Relaxed crystal structures

FeNb3Se10 (Pm), relaxed in r2SCAN+rVV10:
{"group": "Pm", "cell": {"a": 9.276, "b": 3.511, "c": 10.157, "beta": 113.07}, "sites": [["Fe", "1a", 0, 0, 0], ["Nb", "1a", 0.2689, 0, 0.5277], ["Nb", "1b", 0.0927, 0.5, 0.8158], ["Nb", "1b", 0.8257, 0.5, 0.258], ["Se", "1a", 0.0342, 0, 0.2522], ["Se", "1a", 0.304, 0, 0.8085], ["Se", "1a", 0.5933, 0, 0.1383], ["Se", "1a", 0.7122, 0, 0.3887], ["Se", "1a", 0.8779, 0, 0.744], ["Se", "1b", 0.0571, 0.5, 0.5292], ["Se", "1b", 0.1976, 0.5, 0.0731], ["Se", "1b", 0.3861, 0.5, 0.3992], ["Se", "1b", 0.5001, 0.5, 0.65], ["Se", "1b", 0.8108, 0.5, 0.9874]]}

Y2C (R-3m), relaxed in r2SCAN+rVV10:
{"group": "R-3m", "cell": {"a": 3.611, "c": 18.307}, "sites": [["Y", "6c", 0, 0, 0.26], ["C", "3a", 0, 0, 0]]}

Ba3CuAg (C2/m), relaxed in r2SCAN+rVV10:
{"group": "C2/m", "cell": {"a": 19.211, "b": 4.399, "c": 9.92, "beta": 101.32}, "sites": [["Ba", "4i", 0.0584, 0, 0.3433], ["Ba", "4i", 0.2217, 0, 0.7005], ["Ba", "4i", 0.3954, 0, 0.0428], ["Cu", "4i", 0.2321, 0, 0.0341], ["Ag", "4i", 0.428, 0, 0.396]]}

Ba3CuAg (P21/m), relaxed in r2SCAN+rVV10:
{"group": "P2_1/m", "cell": {"a": 10.964, "b": 4.567, "c": 8.888, "beta": 106.89}, "sites": [["Ba", "2e", 0.2691, 0.75, 0.1178], ["Ba", "2e", 0.0521, 0.25, 0.7156], ["Ba", "2e", 0.3796, 0.75, 0.6529], ["Cu", "2e", 0.0251, 0.25, 0.0523], ["Ag", "2e", 0.4224, 0.25, 0.9465]]}
